Relaxed structures: amorphous SiO2/HfO2 with an oxide layer of 75% Yb and 25% Dy

Each slab has the added oxide between SiO2 below and HfO2 above. Learned potentials melted, quenched and relaxed it. DFT then relaxed only its middle, for up to 12 steps.

A slab (Dy2Hf24O108Si24Yb6), relaxed in r2SCAN:
164
Lattice="10.5 0 0 0 10.5 0 0 0 29" pbc="T T F"
O 6.786 10.088 5.154
O 4.285 0.281 5.348
O 1.712 0.873 5.283
O 9.535 0.22 5.36
O 4.627 8.132 5.414
O 7.779 2.079 5.714
O 3.583 2.873 5.706
O 4.343 5.45 5.661
O 2.183 6.984 5.729
Si 5.308 9.598 5.765
Si 8.001 0.454 5.892
Si 3.167 1.306 5.915
O 9.868 6.897 6.039
Si 0.483 0.132 6.094
Si 3.774 6.914 6.125
O 8.024 4.979 6.305
O 0.832 9.074 6.368
Si 4.42 4.039 6.489
Si 0.841 7.464 6.517
Si 7.532 3.424 6.638
O 5.934 3.531 6.696
Si 8.569 6.41 6.928
O 7.524 7.674 7.17
O 5.565 9.463 7.362
O 7.997 10.326 7.422
O 0.487 0.898 7.541
O 3.092 1.121 7.521
O 3.866 6.94 7.77
Si 7.041 9.083 7.924
O 8.294 2.97 7.989
O 3.903 4.361 8.003
O 1.005 6.893 8.041
O 9.058 6.115 8.438
Si 1.804 0.98 8.486
Si 3.947 5.738 8.877
O 1.7 2.514 9.2
Si 10.326 6.836 9.18
Si 7.633 3.123 9.465
O 6.985 8.877 9.542
O 7.326 4.729 9.573
O 1.924 10.439 9.684
O 5.175 6.211 9.788
O 10 8.326 9.758
O 6.297 2.355 9.866
O 2.934 5.022 9.99
Si 2.526 3.421 10.265
O 0.343 6.005 10.433
O 8.84 2.76 10.485
Si 6.401 5.511 10.587
O 9.593 0.305 10.735
O 3.51 2.353 11.004
Si 7.024 8.4 11.101
Si 9.812 9.243 11.091
O 7.137 6.774 11.288
Si 8.846 1.529 11.512
O 1.441 3.782 11.451
Dy 1.875 0.695 11.607
Si 0.932 5.303 11.75
O 5.887 4.522 11.755
O 8.416 8.833 11.808
Yb 5.551 2.365 11.853
O 5.728 8.928 11.927
O 0.544 9.197 12.147
O 7.465 1.317 12.265
O 10.143 1.955 12.478
O 10.031 4.849 12.551
O 1.957 6.166 12.628
O 3.379 10.023 12.7
Si 4.671 9.141 13.16
Si 10.21 3.381 13.29
Yb 4.696 5.398 13.434
O 4.338 3.262 13.684
O 4.095 7.699 13.705
Dy 1.732 8.033 13.725
O 1.057 3.376 14.148
Yb 8.394 5.711 14.203
O 8.967 3.519 14.32
O 6.426 5.963 14.442
O 5.418 9.851 14.425
O 10.466 7.054 14.689
Yb 2.978 3.417 15.233
O 3.724 5.408 15.307
Si 6.257 9.964 15.816
O 2.413 8.328 15.892
O 7.383 8.786 15.942
Yb 4.353 7.245 15.991
O 6.669 0.994 16.136
Yb 10.348 3.27 16.098
O 9.201 5.37 16.124
Si 0.072 6.269 16.087
O 1.623 1.946 16.189
O 1.199 5.056 16.23
O 5.361 9.43 17.16
O 0.408 7.098 17.454
O 8.759 3.093 17.647
O 3.369 3.499 17.701
O 5.834 6.699 17.651
O 0.573 10.287 17.704
O 6.146 3.43 17.81
Hf 7.287 1.679 17.913
O 3.168 6.791 17.859
Hf 1.87 8.681 17.853
O 3.087 10.34 17.889
O 8.321 6.831 18.01
Hf 7.19 8.49 18.002
O 8.198 10.31 18.037
Hf 1.821 1.428 18.086
O 0.837 3.323 18.106
Hf 2.013 5.029 18.188
Hf 7.13 5.138 18.206
O 5.663 1.35 19.103
Hf 4.621 3.267 19.261
Hf 4.494 10.201 19.292
Hf 9.77 10.259 19.329
Hf 9.829 3.263 19.421
Hf 4.559 6.84 19.378
Hf 9.815 6.929 19.366
O 0.464 5.257 19.471
O 0.482 8.544 19.492
O 5.737 8.566 19.506
O 0.393 1.463 19.603
O 5.724 5.108 19.617
O 3.183 8.531 19.737
O 3.226 1.647 19.754
O 8.385 1.685 19.794
O 8.413 4.928 19.752
O 3.241 5.036 19.811
O 8.45 8.555 19.819
O 4.348 3.32 21.444
O 9.599 3.316 21.44
O 4.349 6.819 21.442
O 9.598 6.815 21.44
O 4.348 10.317 21.443
O 9.598 10.315 21.441
O 1.82 3.316 21.639
O 7.071 3.316 21.637
O 1.821 6.818 21.637
O 7.069 6.816 21.636
O 1.82 10.318 21.638
O 7.069 10.316 21.636
Hf 2.933 1.567 21.927
Hf 8.183 1.566 21.922
Hf 2.933 5.069 21.927
Hf 8.184 5.066 21.923
Hf 2.934 8.568 21.925
Hf 8.183 8.567 21.923
Hf 0.346 3.316 23.026
Hf 5.598 3.316 23.028
Hf 0.345 6.815 23.026
Hf 5.596 6.815 23.026
Hf 0.347 10.315 23.027
Hf 5.597 10.315 23.027
O 4.299 1.569 23.401
O 6.741 1.566 23.449
O 9.548 1.569 23.398
O 1.49 5.066 23.448
O 4.299 5.073 23.402
O 6.741 5.065 23.448
O 9.549 5.068 23.399
O 4.3 8.569 23.401
O 6.742 8.565 23.446
O 9.549 8.567 23.398
O 1.491 1.565 23.45
O 1.491 8.566 23.45

A slab (Dy2Hf24O108Si24Yb6), relaxed in r2SCAN:
164
Lattice="10.5 0 0 0 10.5 0 0 0 29" pbc="T T F"
O 10.209 9.089 5.286
O 7.659 10.104 5.276
O 9.969 1.146 5.373
O 5.818 1.536 5.391
O 5.078 9.391 5.351
O 4.571 6.675 5.467
O 2.568 8.235 5.486
O 1.618 2.688 5.636
O 4.926 4.071 5.838
Si 9.177 10.267 5.806
Si 6.171 0 5.852
O 2.42 5.132 5.878
Si 4.148 8.184 5.941
O 7.561 3.459 6.026
Si 1.2 8.951 6
O 1.77 10.483 6.012
Si 0.911 1.338 6.143
Si 6.017 2.934 6.23
Si 4.015 5.354 6.255
Si 1.333 4.062 6.471
O 10.188 4.301 6.478
Si 8.727 3.839 7.115
O 0.701 8.116 7.304
O 9.097 10.41 7.447
O 6.209 0.022 7.482
O 4.386 8.223 7.563
O 0.667 1.459 7.742
O 5.759 2.565 7.801
O 4.184 5.686 7.864
O 1.819 3.884 7.993
O 8.077 5.046 7.976
O 8.884 2.545 8.088
Si 9.695 1.157 8.332
Si 5.887 1.155 8.592
Si 4.749 7.035 8.623
O 6.361 6.863 8.834
Si 0.97 7.788 8.839
O 0.537 6.113 8.964
Si 1.239 4.658 9.336
Si 7.367 5.658 9.315
O 2.466 7.586 9.353
O 4.501 1.041 9.475
O 7.001 0.991 9.698
O 0.329 8.925 9.815
O 9.493 0.921 9.905
O 0.454 3.274 9.876
O 6.279 4.561 9.909
O 4.632 7.623 10.187
O 8.459 5.799 10.492
O 2.098 4.984 10.709
Si 8.146 1.242 10.781
Si 3.187 7.917 10.79
Si 4.265 1.508 11.031
Si 1.108 2.287 11.03
O 2.743 2.175 11.126
O 7.986 2.877 11.111
Si 6.518 3.708 11.233
O 2.519 9.327 11.214
Si 0.905 9.59 11.216
O 0.8 0.696 11.437
O 5.25 2.764 11.417
O 4.628 0.41 12.129
O 7.994 0.382 12.082
O 2.955 6.97 12.084
Dy 9.268 4.626 12.159
Si 2.139 5.577 12.242
O 0.519 3.117 12.284
O 0.195 8.764 12.413
O 6.855 4.545 12.604
O 0.583 6.113 12.685
Yb 6.314 10.437 13.293
O 2.698 4.631 13.4
Si 10.466 7.505 13.426
O 8.861 6.999 13.485
O 6.272 8.248 13.687
Yb 1.647 2.244 13.851
O 8.948 3.461 14.036
O 6.527 1.901 14.343
Si 7.704 7.848 14.357
Hf 6.941 3.777 14.493
O 0.187 1.074 14.77
O 8.37 9.256 14.768
O 3.365 2.252 14.947
O 0.491 7.927 14.876
O 5.127 10.33 15.217
O 0.984 3.564 15.368
Yb 3.062 4.544 15.509
O 5.226 3.877 15.572
O 7.177 7.02 15.676
Yb 5.142 8.264 15.708
Hf 5.008 1.749 15.778
Hf 9.785 2.657 15.756
Yb 10.14 9.801 15.761
O 3.679 6.643 15.881
O 8.005 3.788 16.206
O 8.88 0.905 16.648
Dy 2.34 7.324 17.42
O 4.013 1.542 17.539
O 1.486 5.345 17.503
O 3.768 9.092 17.475
O 1.079 9.239 17.535
O 1.178 1.493 17.573
O 6.333 8.976 17.605
O 6.586 1.903 17.759
O 6.279 5.343 17.833
Yb 7.566 7.112 17.811
O 8.969 8.761 17.916
Hf 7.725 0.07 18.032
Hf 2.625 0.179 18.067
O 9.614 3.206 18.146
Hf 7.674 3.894 18.117
O 8.878 5.594 18.543
Hf 0.291 5.22 19.022
O 3.902 7.046 19.077
Hf 0.169 1.881 19.193
O 4.094 3.68 19.211
Hf 5.045 8.874 19.234
Hf 10.454 9.071 19.235
O 9.262 0.35 19.327
Hf 5.104 1.942 19.254
Hf 5.003 5.4 19.345
O 0.841 7.19 19.514
O 3.952 0.128 19.606
O 1.309 0.083 19.745
O 6.487 0.081 19.706
O 6.432 7.244 19.73
O 1.137 3.578 19.805
O 6.587 3.559 19.795
O 0.039 1.88 21.371
O 5.29 1.883 21.375
O 0.044 5.383 21.374
O 5.293 5.381 21.374
O 0.042 8.885 21.374
O 5.293 8.884 21.376
O 2.568 1.882 21.573
O 7.819 1.881 21.571
O 2.572 5.381 21.572
O 7.821 5.382 21.569
O 2.571 8.883 21.572
O 7.819 8.882 21.578
Hf 1.457 0.131 21.857
Hf 6.707 0.132 21.86
Hf 1.457 3.632 21.858
Hf 6.707 3.632 21.858
Hf 1.459 7.132 21.858
Hf 6.708 7.131 21.86
Hf 4.043 1.881 22.962
Hf 9.294 1.88 22.959
Hf 4.045 5.38 22.961
Hf 9.294 5.38 22.959
Hf 4.045 8.882 22.961
Hf 9.297 8.881 22.962
O 0.092 0.133 23.331
O 5.341 0.133 23.333
O 0.09 3.631 23.329
O 5.34 3.631 23.331
O 0.092 7.133 23.33
O 5.341 7.13 23.332
O 2.899 0.132 23.384
O 8.151 0.134 23.386
O 2.898 3.632 23.387
O 8.149 3.632 23.382
O 2.901 7.132 23.383
O 8.15 7.129 23.386

A slab (Dy2Hf24O108Si24Yb6), relaxed in r2SCAN:
164
Lattice="10.5 0 0 0 10.5 0 0 0 30" pbc="T T F"
O 7.376 3.233 5.406
O 6.539 0.26 5.814
Si 7.037 1.801 6.191
O 9.09 5.178 6.307
Si 7.638 4.477 6.447
O 6.461 5.6 6.36
O 8.537 1.467 6.719
O 4.227 7.091 6.82
O 10.352 9.984 6.776
O 5.668 2.308 6.931
O 6.605 8.215 6.879
O 0.634 2.072 7
O 10.481 7.232 7.035
Si 6.073 9.755 7.031
Si 5.798 6.813 7.189
O 4.453 9.65 7.168
Si 9.944 0.983 7.306
O 2.06 8.692 7.301
O 3.15 3.108 7.396
O 0.946 4.693 7.408
Si 10.15 5.696 7.432
Si 3.575 8.362 7.638
Si 0.469 8.68 7.552
Si 1.544 3.213 7.737
O 7.687 3.846 7.945
Si 4.573 2.698 8.057
O 6.627 10.364 8.447
O 5.784 6.479 8.797
O 9.738 0.863 8.906
O 9.519 5.755 8.925
O 4.537 1.378 9.013
O 5.279 3.87 8.972
O 0.088 8.867 9.134
O 3.736 7.984 9.227
O 1.504 2.949 9.325
Si 6.876 3.673 9.33
Si 5.978 0.838 9.578
O 6.974 2.114 9.757
Si 9.955 10.154 9.937
Si 4.858 7.115 9.987
O 7.64 4.585 10.419
Si 8.804 5.715 10.37
O 8.568 9.6 10.529
O 1.942 4.764 10.827
O 8.053 7.09 10.751
Si 1.93 3.134 10.886
O 5.616 8.132 10.945
O 5.852 0.19 11.025
O 4.169 6.069 10.997
O 0.215 0.235 11.247
O 3.289 2.568 11.51
O 9.953 5.58 11.519
Si 8.452 8.401 11.598
Si 2.827 5.67 11.784
O 0.745 2.663 11.924
Si 5.893 9.37 11.909
O 8.754 1.911 12.238
O 1.783 6.893 12.221
Si 10.297 1.419 12.296
O 9.838 8.055 12.39
Si 0.179 6.665 12.476
O 7.31 8.954 12.61
O 6.258 2.718 13.036
O 4.817 9.639 13.072
O 3.127 4.862 13.158
Si 7.811 2.67 13.375
Yb 4.245 2.961 13.364
O 8.414 4.139 13.71
O 0.009 0.836 13.852
O 0.169 6.131 14.033
O 4.176 7.183 14
Si 4.345 8.777 14.334
O 8.071 1.722 14.709
Yb 2.283 5.917 14.838
O 7.304 6.6 14.828
Hf 8.964 5.498 15.02
O 3.027 9.412 15.008
Si 9.336 0.814 15.117
O 3.43 1.982 15.117
O 4.669 4.438 15.323
Hf 5.39 6.284 15.461
O 8.928 9.835 15.531
O 5.458 8.672 15.581
Yb 1.843 0.674 15.673
O 1.809 4.3 16.098
O 10.313 1.532 16.229
O 9.299 4.184 16.393
Yb 7.792 8.309 16.417
O 3.364 6.706 16.494
O 9.432 6.901 16.58
Hf 3.583 3.341 16.72
Dy 3.765 8.725 17.126
O 6.25 6.634 17.156
Hf 0.241 3.291 17.293
O 1.999 2.203 17.42
O 2.142 10.073 17.444
O 4.621 2.025 18.169
O 4.018 4.587 18.275
O 7.696 10.275 18.449
Hf 9.816 6.588 18.549
O 0.824 4.982 18.569
O 1.049 7.688 18.566
O 8.058 7.813 18.568
O 8.17 5.263 18.816
Yb 2.706 6.226 18.849
O 4.623 9.988 18.794
Yb 2.87 0.904 18.908
O 4.559 7.343 18.926
Hf 6.205 0.849 18.995
Hf 6.489 6.524 19.131
O 9.935 2.926 19.225
O 6.745 2.574 19.803
Dy 4.529 3.594 20.123
O 2.511 2.518 20.207
Hf 8.217 3.877 20.197
Hf 8.164 9.146 20.192
Hf 1.053 3.837 20.348
O 9.738 7.703 20.335
Hf 4.439 8.733 20.408
Hf 0.987 8.774 20.352
O 6.416 7.949 20.532
O 6.318 5.071 20.629
O 2.693 7.705 20.567
O 2.692 5.046 20.695
O 2.712 10.192 20.696
O 9.873 10.208 20.7
O 6.324 10.466 20.761
O 9.847 4.959 20.855
O 1.049 3.877 22.396
O 4.543 3.877 22.395
O 8.046 3.882 22.39
O 1.044 9.128 22.393
O 4.552 9.129 22.391
O 8.043 9.13 22.393
O 1.045 1.153 22.593
O 4.549 1.153 22.586
O 8.047 1.158 22.577
O 1.049 6.402 22.588
O 4.546 6.404 22.584
O 8.046 6.405 22.585
Hf 2.796 0.04 22.876
Hf 6.298 0.037 22.875
Hf 9.794 0.04 22.876
Hf 2.797 5.288 22.88
Hf 6.295 5.289 22.875
Hf 9.796 5.291 22.876
Hf 1.046 2.626 23.98
Hf 4.548 2.622 23.977
Hf 8.046 2.624 23.972
Hf 1.046 7.874 23.976
Hf 4.548 7.874 23.975
Hf 8.045 7.874 23.977
O 6.295 3.915 24.346
O 9.795 3.917 24.347
O 2.796 9.167 24.345
O 9.791 9.167 24.348
O 2.798 1.475 24.403
O 6.301 1.473 24.4
O 9.791 1.476 24.403
O 2.796 3.916 24.354
O 2.798 6.726 24.404
O 6.295 6.723 24.402
O 9.796 6.726 24.402
O 6.296 9.166 24.351

A slab (Dy2Hf24O108Si24Yb6), relaxed in r2SCAN:
164
Lattice="10.5 0 0 0 10.5 0 0 0 29" pbc="T T F"
O 6.931 1.698 5.07
O 6.355 4.455 5.3
O 7.755 9.486 5.294
O 8.863 3.273 5.419
O 6.727 7.056 5.569
Si 7.271 3.165 5.714
O 9.401 7.14 5.657
Si 6.895 0.259 5.872
O 0.881 2.665 5.907
O 5.298 10.439 5.874
O 4.234 6.1 5.984
Si 8.002 7.991 5.956
Si 5.842 5.8 6.115
O 1.516 6.285 6.123
O 3.029 1.208 6.492
O 3.01 3.944 6.514
Si 10.006 3.238 6.556
Si 2.876 5.554 6.708
Si 10.464 6.344 6.663
Si 2.219 2.569 6.826
O 10.113 4.796 7.002
Si 4.367 0.51 7.077
O 7.133 3.147 7.327
O 7.339 0.576 7.43
O 8.03 8.326 7.541
O 6.109 5.636 7.702
O 9.803 2.257 7.875
O 5.075 1.674 7.98
O 4.183 9.731 8.04
O 10.271 7.116 8.087
Si 6.678 1.872 8.197
O 2.779 5.827 8.308
O 1.797 2.549 8.406
Si 8.895 7.682 8.745
Si 0.338 2.265 9.142
Si 6.349 6.344 9.109
O 8.007 6.36 9.181
O 5.463 7.67 9.246
Si 5.07 9.289 9.388
O 7.017 2.264 9.732
O 6.601 9.917 9.653
O 0.348 0.767 9.77
Si 2.579 6.064 9.884
O 8.85 8.598 10.023
O 10.24 3.305 10.172
O 2.63 7.64 10.276
O 6.209 5.324 10.367
O 1.135 5.552 10.368
Yb 8.569 4.45 10.532
O 4.242 9.72 10.659
O 3.681 5.345 10.828
Si 7.688 9.486 10.817
Si 10.442 0.074 11.162
O 0.741 9.168 11.239
Si 6.517 2.383 11.344
O 8.818 0.035 11.41
O 5.073 3.199 11.381
Si 5.064 4.811 11.456
Si 2.007 8.274 11.634
O 9.42 5.934 11.707
Si 0.488 5.713 11.861
O 6.825 8.669 11.936
O 6.253 0.991 12.04
O 7.608 3.363 11.968
O 0.604 0.865 12.403
O 1.354 6.996 12.526
Yb 4.906 10.076 12.574
O 0.82 4.486 12.83
O 3.067 8.758 12.774
O 5.421 5.417 12.92
Yb 6.53 7.336 13.672
Si 0.625 1.359 13.901
O 2.032 2.173 14.175
O 9.946 2.417 14.246
Yb 2.933 7.207 14.32
O 5.993 9.348 14.397
Hf 0.966 4.133 14.717
O 2.707 5.133 14.884
O 4.315 0.691 15.031
O 7.935 6.743 15.034
O 4.886 6.863 14.971
O 0.528 0.228 15.129
Dy 4.909 4.778 15.274
Si 5.776 0.07 15.47
O 7.027 1.074 15.49
O 10.251 5.439 15.606
Yb 9.045 1.237 15.847
O 2.707 8.45 15.892
Hf 2.705 1.56 16.015
Si 8.747 5.842 16.091
O 0.862 2.791 16.336
O 3.827 3.136 16.317
O 7.919 4.472 16.464
Dy 0.757 9.149 17.002
O 5.629 9.933 16.996
O 9.118 9.972 17.262
O 2.5 10.438 17.326
O 8.857 6.871 17.447
O 5.489 4.789 17.635
Hf 3.876 8.728 17.559
O 9.083 2.103 17.811
O 5.505 7.517 17.828
Yb 7.389 8.628 17.77
O 2.381 2.167 18.13
O 5.771 2.287 18.098
Hf 0.546 3.293 18.209
Hf 7.442 3.54 18.221
O 2.166 7.818 18.18
O 1.931 4.714 18.307
Hf 4.007 3.481 18.362
O 9.531 4.461 18.686
O 0.514 10.173 19.09
O 4.084 10.085 19.235
Hf 9.191 0.671 19.274
Hf 5.598 6.157 19.327
O 7.403 10.147 19.277
Hf 2.297 0.632 19.392
Hf 5.747 0.803 19.438
Hf 9.053 6.193 19.442
Hf 2.292 6.32 19.458
O 7.273 4.963 19.556
O 3.992 4.954 19.701
O 7.458 7.465 19.765
O 0.425 2.095 19.858
O 4.016 2.075 19.942
O 7.549 2.114 19.893
O 0.369 6.996 19.887
O 3.986 7.418 19.928
O 2.205 0.907 21.523
O 5.707 0.907 21.523
O 9.203 0.901 21.52
O 2.199 6.155 21.521
O 5.705 6.158 21.518
O 9.208 6.151 21.519
O 2.205 3.432 21.712
O 5.705 3.433 21.709
O 9.205 3.427 21.715
O 2.205 8.682 21.712
O 5.704 8.684 21.71
O 9.206 8.678 21.712
Hf 0.455 2.313 22.004
Hf 3.955 2.316 22.004
Hf 7.454 2.314 22.005
Hf 0.454 7.562 22.005
Hf 3.953 7.567 22.002
Hf 7.454 7.565 22
Hf 2.204 4.899 23.103
Hf 5.705 4.901 23.1
Hf 9.205 4.899 23.103
Hf 2.205 10.149 23.105
Hf 5.706 10.15 23.103
Hf 9.205 10.147 23.103
O 0.453 0.939 23.475
O 3.955 0.941 23.475
O 7.455 0.941 23.479
O 0.456 3.748 23.53
O 3.955 3.75 23.529
O 7.452 3.751 23.53
O 0.452 6.189 23.48
O 3.953 6.191 23.471
O 7.454 6.192 23.471
O 0.455 8.998 23.531
O 3.956 8.999 23.531
O 7.454 8.999 23.526

A slab (Dy2Hf24O108Si24Yb6), relaxed in r2SCAN:
164
Lattice="10.5 0 0 0 10.5 0 0 0 29" pbc="T T F"
O 0.493 5.216 5.084
O 2.573 7.153 5.272
O 10.473 7.84 5.527
O 10.097 2.412 5.687
Si 1.056 6.641 5.709
O 5.292 7.533 5.791
O 3.752 9.564 5.824
O 7.954 8.522 5.937
Si 0.107 3.94 6.076
Si 3.743 7.962 6.124
O 7.368 5.939 6.152
O 5.491 1.182 6.29
Si 6.806 7.455 6.407
O 10.063 10.273 6.414
Si 9.496 8.738 6.479
O 2.925 1.389 6.563
Si 4.159 0.345 6.716
O 8.011 1.134 6.824
Si 9.605 1.288 6.796
O 1.523 3.655 6.78
O 6.892 3.44 6.944
O 9.396 4.462 7.013
Si 6.64 1.864 7.221
Si 7.82 4.749 7.177
O 1.114 6.364 7.301
Si 2.595 2.684 7.453
O 3.295 7.754 7.688
O 3.906 3.559 7.772
O 6.683 7.696 8.019
O 9.544 8.254 8.04
O 5.128 5.672 8.241
O 10.08 1.79 8.29
O 4.412 10.347 8.252
Si 2.109 6.927 8.433
O 7.615 5.301 8.695
O 6.284 1.548 8.787
O 2.072 2.208 8.889
Si 4.027 4.717 8.893
Si 6.416 6.373 8.903
O 0.845 10.219 9.085
O 2.742 5.64 9.204
Si 0.708 1.32 9.344
Si 0.044 8.792 9.278
Si 5.537 0.251 9.354
O 1.286 7.769 9.491
O 6.59 9.672 9.795
O 4.357 3.892 10.276
O 6.321 6.857 10.471
O 9.613 8.777 10.546
O 4.756 0.691 10.741
O 0.095 1.52 10.841
Yb 7.738 8.782 11.188
O 3.467 9.071 11.637
Si 3.846 3.805 11.817
Si 4.61 10.193 11.975
Si 9.584 1.509 12.142
O 8.764 2.913 12.237
O 3.527 5.343 12.18
O 8.51 0.236 12.287
Dy 4.894 6.97 12.254
O 1.13 7.477 12.421
O 2.717 2.822 12.461
O 5.893 9.348 12.501
O 5.261 3.267 12.641
Si 2.32 8.489 12.728
O 4.268 0.718 13.268
Yb 7.355 3.829 13.394
O 6.413 5.938 13.393
O 1.689 9.782 13.426
O 0.038 1.501 13.499
O 7.928 8.122 13.583
Si 5.163 2.025 13.745
Dy 1.777 5.848 13.732
O 3.33 7.605 13.661
Yb 2.118 1.365 13.923
O 6.72 1.671 13.875
Hf 7.431 10.149 14.061
Si 7.431 6.775 14.365
O 8.598 5.561 14.452
O 3.363 5.098 14.976
Yb 0.254 8.921 14.962
O 4.492 2.613 15.078
O 9.04 10.284 15.147
O 0.927 6.958 15.373
O 10.007 3.712 15.511
Yb 10.021 1.614 15.647
O 1.912 2.769 15.641
O 6.241 10.084 15.586
Si 3.323 3.679 15.706
O 1.194 0.156 15.803
O 7.482 3.596 15.828
Si 8.784 4.65 15.842
O 6.948 7.043 15.847
O 8.731 5.545 17.18
O 3.498 3.976 17.306
Yb 1.452 6.846 17.426
O 0.055 8.615 17.375
O 5.401 1.478 17.539
O 2.672 8.627 17.5
Hf 6.434 10.138 17.526
O 5.389 8.342 17.633
O 2.713 1.356 17.734
O 0.189 1.604 17.698
Hf 6.693 3.015 17.747
O 0.709 4.811 17.75
O 5.945 4.94 17.761
Hf 1.518 10.223 17.832
O 7.921 1.123 17.871
Hf 6.831 6.833 17.876
Hf 1.688 3.093 18.052
O 7.85 8.79 18.102
O 3.115 6.46 18.831
O 8.332 3.4 18.892
Hf 9.628 5.03 19.033
Hf 4.321 4.877 19.082
Hf 4.006 8.338 19.064
Hf 9.5 8.329 19.089
Hf 4.117 1.349 19.165
Hf 9.374 1.622 19.163
O 8.3 6.615 19.315
O 0.337 6.775 19.447
O 5.578 3.088 19.538
O 2.923 10.119 19.457
O 5.52 10.215 19.496
O 10.477 10.216 19.479
O 0.244 3.168 19.631
O 2.986 3.203 19.56
O 5.519 6.681 19.589
O 4.353 1.425 21.211
O 9.603 1.423 21.207
O 4.353 4.929 21.213
O 9.604 4.924 21.203
O 4.352 8.425 21.214
O 9.602 8.423 21.204
O 1.633 1.422 21.41
O 6.882 1.422 21.397
O 1.634 4.921 21.407
O 6.883 4.922 21.398
O 1.633 8.424 21.409
O 6.879 8.42 21.405
Hf 0.52 3.171 21.692
Hf 5.768 3.171 21.688
Hf 0.52 6.672 21.689
Hf 5.765 6.67 21.696
Hf 0.519 10.171 21.692
Hf 5.768 10.172 21.691
Hf 3.107 1.422 22.799
Hf 8.354 1.42 22.789
Hf 3.105 4.922 22.8
Hf 8.356 4.919 22.788
Hf 3.105 8.422 22.8
Hf 8.357 8.418 22.79
O 1.96 3.172 23.224
O 4.403 3.175 23.165
O 7.209 3.169 23.212
O 9.651 3.174 23.163
O 1.959 6.672 23.22
O 4.402 6.673 23.175
O 7.21 6.668 23.218
O 9.652 6.669 23.16
O 1.961 10.172 23.223
O 4.404 10.174 23.169
O 7.211 10.173 23.213
O 9.652 10.168 23.163

A slab (Dy2Hf24O108Si24Yb6), relaxed in r2SCAN:
164
Lattice="10.5 0 0 0 10.5 0 0 0 29" pbc="T T F"
O 1.396 0.926 5.169
O 4.021 1.155 5.211
O 2.792 8.955 5.216
O 6.609 2.054 5.364
O 0.823 3.657 5.474
Si 2.76 0.124 5.629
O 9.337 1.757 5.616
O 4.731 3.863 5.739
O 4.261 6.503 5.666
Si 0.438 2.083 5.859
Si 5.057 2.26 5.897
Si 2.963 7.455 6.046
O 1.676 6.366 6.063
O 9.622 5.495 6.275
Si 7.914 2.068 6.369
Si 0.707 5.04 6.413
Si 5.08 5.308 6.464
O 6.716 5.609 6.477
Si 8.201 5.135 7.046
O 8.079 3.522 7.073
O 2.84 0.066 7.248
O 0.707 1.94 7.441
O 5.08 1.998 7.51
O 3.342 8.028 7.524
O 7.493 1.018 7.56
O 5.368 9.921 7.823
O 1.086 4.467 7.925
O 4.499 5.243 7.993
Si 3.788 9.513 8.017
Si 6.01 0.874 8.239
O 8.447 5.785 8.503
Si 0.792 3.009 8.644
O 9.954 3.352 9.597
Si 4.782 5.481 9.562
O 3.668 9.637 9.594
O 6.179 6.319 9.692
O 5.85 0.867 9.835
O 1.835 2.341 9.84
Si 7.776 6.503 9.773
O 5.091 3.986 10.128
O 7.959 8.088 10.115
O 3.561 6.244 10.296
Si 4.782 10.331 10.553
O 8.717 5.623 10.836
O 7.605 3.344 10.931
Si 9.131 3.948 10.896
Si 2.3 1.507 11.212
O 5.663 9.16 11.228
O 2.221 8.351 11.349
O 3.774 0.774 11.379
Si 6.092 3.754 11.39
Si 7.264 8.835 11.447
Si 2.573 6.764 11.507
O 1.223 0.331 11.567
O 1.193 5.894 11.62
O 6.007 5.202 12.127
O 7.986 10.01 12.183
O 5.436 2.643 12.326
O 9.933 3.904 12.297
Si 1.295 9.331 12.27
O 2.675 2.522 12.501
O 7.403 7.545 12.502
Yb 9.807 6.525 12.572
O 10.404 8.564 12.571
O 3.221 6.501 12.961
Si 6.725 6.18 13.184
Si 4.199 2.43 13.345
Dy 1.84 4.622 13.536
O 8.076 5.448 13.633
O 2.119 9.536 13.713
O 3.886 3.823 14.15
Yb 8.475 9.427 14.216
O 5.757 6.715 14.334
O 0.221 5.872 14.372
O 4.695 1.393 14.45
Yb 9.238 3.783 14.458
O 7.742 2.41 14.671
O 10.258 10.21 14.829
Dy 3.62 7.516 14.909
O 0.831 3.238 15.073
Si 1.252 9.79 15.121
O 6.986 10.247 15.38
O 2.876 5.566 15.49
O 8.642 7.618 15.489
Hf 6.399 1.522 15.643
Si 3.901 4.338 15.765
O 1.569 8.35 15.895
O 1.884 0.407 16.124
O 5.464 4.516 16.133
O 8.699 5.019 16.173
Hf 10.119 6.486 16.224
Yb 6.8 6.388 16.252
O 3.423 3.044 16.64
O 4.93 7.817 16.613
Hf 1.512 2.272 16.715
O 6.7 2.351 17.555
O 10.282 2.408 17.685
O 0.008 5.276 17.89
O 10.254 7.766 17.87
O 3.764 5.148 18.009
O 7.202 7.662 18.005
Yb 1.599 9.158 18.046
Yb 8.793 3.87 18.14
O 6.902 5.087 18.139
O 3.646 9.95 18.126
O 10.276 10.291 18.113
Hf 5.382 8.884 18.238
O 7.004 10.185 18.152
Hf 5.263 3.874 18.265
Hf 8.724 8.998 18.555
O 1.963 1.878 18.752
O 1.938 7.45 19.237
O 5.002 2.2 19.429
Hf 6.901 1.153 19.533
Hf 10.421 1.211 19.462
Hf 3.467 0.823 19.624
O 8.604 2.242 19.608
Hf 3.409 6.148 19.632
Hf 0.106 6.357 19.561
O 5.133 7.432 19.559
Hf 7.069 6.382 19.679
O 8.779 5.064 20.005
O 8.799 7.576 19.958
O 5.293 4.912 20.089
O 1.703 5.085 20.134
O 5.294 10.229 20.083
O 1.684 10.274 20.076
O 8.705 10.3 20.099
O 3.492 0.935 21.712
O 6.982 0.936 21.712
O 10.483 0.935 21.709
O 3.491 6.184 21.71
O 6.985 6.186 21.71
O 10.487 6.186 21.709
O 3.489 3.654 21.901
O 6.991 3.656 21.902
O 10.487 3.655 21.898
O 3.486 8.906 21.91
O 6.981 8.905 21.911
O 10.483 8.906 21.913
Hf 1.738 4.769 22.187
Hf 5.239 4.772 22.187
Hf 8.738 4.77 22.189
Hf 1.734 10.017 22.194
Hf 5.234 10.022 22.199
Hf 8.731 10.018 22.196
Hf 3.487 2.183 23.294
Hf 6.987 2.184 23.296
Hf 10.485 2.183 23.293
Hf 3.485 7.43 23.299
Hf 6.981 7.43 23.3
Hf 10.483 7.429 23.299
O 1.735 0.883 23.666
O 5.235 0.887 23.675
O 8.732 0.884 23.668
O 1.736 3.325 23.712
O 5.237 3.33 23.714
O 8.739 3.328 23.718
O 1.734 6.13 23.665
O 5.236 6.132 23.669
O 8.735 6.132 23.667
O 1.734 8.573 23.721
O 5.232 8.577 23.728
O 8.731 8.574 23.723
